Relaxed structures: Hf2CSn

Shear strain was applied to Hf2CSn between [1-100] and [0001]. The strain is the decrease of the right angle between them, in hundredths of a radian. Indices refer to the conventional cell of the ordered crystal (P63/mmc). Only the atoms relaxed in the strained cells.

Hf2CSn (P63/mmc), relaxed in HSE12s:
{"group": "P6_3/mmc", "cell": {"a": 3.336, "c": 14.391}, "sites": [["C", "2a", 0, 0, 0], ["Hf", "4f", "1/3", "2/3", 0.5845], ["Sn", "2c", "1/3", "2/3", 0.25]]}

Hf2CSn (P63/mmc), relaxed in HSE06:
{"group": "P6_3/mmc", "cell": {"a": 3.336, "c": 14.381}, "sites": [["C", "2a", 0, 0, 0], ["Hf", "4f", "1/3", "2/3", 0.5846], ["Sn", "2c", "1/3", "2/3", 0.25]]}

Hf2CSn (P63/mmc), +2.25% shear strain between [1-100] and [0001], relaxed in r2SCAN:
{"group": "C2/m", "cell": {"a": 5.776, "b": 3.335, "c": 14.39, "beta": 91.29}, "sites": [["C", "2a", 0, 0, 0], ["C", "2c", 0, 0, 0.5], ["Hf", "4i", 0.1639, 0.5, 0.9151], ["Hf", "4i", 0.1695, 0.5, 0.5849], ["Sn", "4i", 0.1674, 0.5, 0.25]]}

Hf2CSn (P63/mmc), +2.25% shear strain between [1-100] and [0001], relaxed in PBEsol:
{"group": "C2/m", "cell": {"a": 5.722, "b": 3.303, "c": 14.355, "beta": 91.29}, "sites": [["C", "2a", 0, 0, 0], ["C", "2c", 0, 0, 0.5], ["Hf", "4i", 0.1637, 0.5, 0.9149], ["Hf", "4i", 0.1696, 0.5, 0.5851], ["Sn", "4i", 0.1675, 0.5, 0.25]]}

Hf2CSn (P63/mmc), +2.25% shear strain between [1-100] and [0001], relaxed in HSE06:
{"group": "C2/m", "cell": {"a": 5.779, "b": 3.336, "c": 14.385, "beta": 91.29}, "sites": [["C", "2a", 0, 0, 0], ["C", "2c", 0, 0, 0.5], ["Hf", "4i", 0.1638, 0.5, 0.9154], ["Hf", "4i", 0.1695, 0.5, 0.5846], ["Sn", "4i", 0.1675, 0.5, 0.25]]}

Hf2CSn (P63/mmc), +4.5% shear strain between [1-100] and [0001], relaxed in r2SCAN:
{"group": "C2/m", "cell": {"a": 5.777, "b": 3.335, "c": 14.392, "beta": 92.58}, "sites": [["C", "2a", 0, 0, 0], ["C", "2c", 0, 0, 0.5], ["Hf", "4i", 0.1609, 0.5, 0.9152], ["Hf", "4i", 0.1726, 0.5, 0.5848], ["Sn", "4i", 0.17, 0.5, 0.2499]]}

Hf2CSn (P63/mmc), +4.5% shear strain between [1-100] and [0001], relaxed in PBEsol:
{"group": "C2/m", "cell": {"a": 5.723, "b": 3.303, "c": 14.358, "beta": 92.58}, "sites": [["C", "2a", 0, 0, 0], ["C", "2c", 0, 0, 0.5], ["Hf", "4i", 0.1607, 0.5, 0.9151], ["Hf", "4i", 0.1728, 0.5, 0.585], ["Sn", "4i", 0.1702, 0.5, 0.2499]]}

Hf2CSn (P63/mmc), +4.5% shear strain between [1-100] and [0001], relaxed in HSE06:
{"group": "C2/m", "cell": {"a": 5.78, "b": 3.336, "c": 14.388, "beta": 92.58}, "sites": [["C", "2a", 0, 0, 0], ["C", "2c", 0, 0, 0.5], ["Hf", "4i", 0.1608, 0.5, 0.9155], ["Hf", "4i", 0.1726, 0.5, 0.5845], ["Sn", "4i", 0.17, 0.5, 0.2499]]}

Hf2CSn (P63/mmc), +6.75% shear strain between [1-100] and [0001], relaxed in r2SCAN:
{"group": "C2/m", "cell": {"a": 5.779, "b": 3.335, "c": 14.397, "beta": 93.87}, "sites": [["C", "2a", 0, 0, 0], ["C", "2c", 0, 0, 0.5], ["Hf", "4i", 0.1576, 0.5, 0.9154], ["Hf", "4i", 0.176, 0.5, 0.5846], ["Sn", "4i", 0.1747, 0.5, 0.2497]]}

Hf2CSn (P63/mmc), +6.75% shear strain between [1-100] and [0001], relaxed in PBEsol:
{"group": "C2/m", "cell": {"a": 5.724, "b": 3.303, "c": 14.362, "beta": 93.87}, "sites": [["C", "2a", 0, 0, 0], ["C", "2c", 0, 0, 0.5], ["Hf", "4i", 0.1575, 0.5, 0.9152], ["Hf", "4i", 0.1762, 0.5, 0.5848], ["Sn", "4i", 0.1753, 0.5, 0.2497]]}

Hf2CSn (P63/mmc), +6.75% shear strain between [1-100] and [0001], relaxed in HSE12s:
{"group": "C2/m", "cell": {"a": 5.781, "b": 3.336, "c": 14.402, "beta": 93.87}, "sites": [["C", "2a", 0, 0, 0], ["C", "2c", 0, 0, 0.5], ["Hf", "4i", 0.1577, 0.5, 0.9157], ["Hf", "4i", 0.1758, 0.5, 0.5843], ["Sn", "4i", 0.1745, 0.5, 0.2498]]}

Hf2CSn (P63/mmc), +6.75% shear strain between [1-100] and [0001], relaxed in HSE06:
{"group": "C2/m", "cell": {"a": 5.782, "b": 3.336, "c": 14.392, "beta": 93.87}, "sites": [["C", "2a", 0, 0, 0], ["C", "2c", 0, 0, 0.5], ["Hf", "4i", 0.1577, 0.5, 0.9156], ["Hf", "4i", 0.1759, 0.5, 0.5844], ["Sn", "4i", 0.1746, 0.5, 0.2498]]}
